Relaxed crystal structures

ScCu2In (Fm-3m), relaxed in PBE:
{"group": "Fm-3m", "cell": {"a": 6.425}, "sites": [["Sc", "4a", 0, 0, 0], ["Cu", "8c", 0.25, 0.25, 0.25], ["In", "4b", 0.5, 0.5, 0.5]]}

ScCuAl (Cmcm), relaxed in PBE:
{"group": "Cmcm", "cell": {"a": 5.197, "b": 9.028, "c": 8.432}, "sites": [["Sc", "8f", 0, 0.3353, 0.0621], ["Al", "4a", 0, 0, 0], ["Al", "4c", 0, 0.8196, 0.25], ["Cu", "8g", 0.2533, 0.0805, 0.25]]}

Sc2Cu2Be15 (R-3m), relaxed in PBE:
{"group": "R-3m", "cell": {"a": 7.64, "c": 11.12}, "sites": [["Sc", "6c", 0, 0, 0.3439], ["Cu", "6c", 0, 0, 0.1057], ["Be", "9d", 0.5, 0, 0.5], ["Be", "18f", 0.2899, 0, 0], ["Be", "18h", 0.4994, 0.5006, 0.1581]]}

Sc2Be17 (R-3m), relaxed in PBE:
{"group": "R-3m", "cell": {"a": 7.513, "c": 10.971}, "sites": [["Sc", "6c", 0, 0, 0.3374], ["Be", "6c", 0, 0, 0.0969], ["Be", "9d", 0.5, 0, 0.5], ["Be", "18f", 0.2876, 0, 0], ["Be", "18h", 0.5002, 0.4998, 0.1578]]}

Sc2Be15Zn2 (R-3m), relaxed in PBE:
{"group": "R-3m", "cell": {"a": 7.685, "c": 11.224}, "sites": [["Sc", "6c", 0, 0, 0.3433], ["Zn", "6c", 0, 0, 0.1058], ["Be", "9d", 0.5, 0, 0.5], ["Be", "18f", 0.2958, 0, 0], ["Be", "18h", 0.4972, 0.5028, 0.1577]]}

Sc3Cu2Be13 (P6/mmm), relaxed in PBE:
{"group": "P6/mmm", "cell": {"a": 4.574, "c": 10.842}, "sites": [["Sc", "1a", 0, 0, 0], ["Sc", "2e", 0, 0, 0.3411], ["Cu", "2c", "1/3", "2/3", 0], ["Be", "4h", "1/3", "2/3", 0.3375], ["Be", "6i", 0.5, 0, 0.175], ["Be", "3g", 0.5, 0, 0.5]]}

Sc2Cu2Be15 (C2/m), relaxed in PBE:
{"group": "C2/m", "cell": {"a": 8.616, "b": 7.679, "c": 5.742, "beta": 99.41}, "sites": [["Sc", "4i", 0.3386, 0, 0.6607], ["Cu", "4i", 0.6535, 0, 0.8421], ["Be", "4i", 0.0935, 0, 0.8986], ["Be", "2c", 0, 0, 0.5], ["Be", "4e", 0.25, 0.25, 0], ["Be", "4g", 0, 0.2786, 0], ["Be", "8j", 0.1429, 0.1445, 0.29], ["Be", "8j", 0.4077, 0.2571, 0.3425]]}

ScCuB4 (Cmmm), relaxed in PBE:
{"group": "Cmmm", "cell": {"a": 7.153, "b": 9.158, "c": 3.362}, "sites": [["Sc", "4i", 0, 0.3024, 0], ["Cu", "4g", 0.1793, 0, 0], ["B", "4j", 0, 0.0959, 0.5], ["B", "4h", 0.3796, 0, 0.5], ["B", "8q", 0.224, 0.1592, 0.5]]}

Sc2Cu2Be15 (C2/m), relaxed in PBE:
{"group": "C2/m", "cell": {"a": 8.71, "b": 7.647, "c": 5.774, "beta": 99.72}, "sites": [["Sc", "4i", 0.3383, 0, 0.6589], ["Cu", "4e", 0.25, 0.25, 0], ["Be", "4i", 0.6569, 0, 0.8351], ["Be", "4i", 0.0938, 0, 0.8987], ["Be", "2c", 0, 0, 0.5], ["Be", "4g", 0, 0.2872, 0], ["Be", "8j", 0.1419, 0.1425, 0.2926], ["Be", "8j", 0.4097, 0.2515, 0.3464]]}
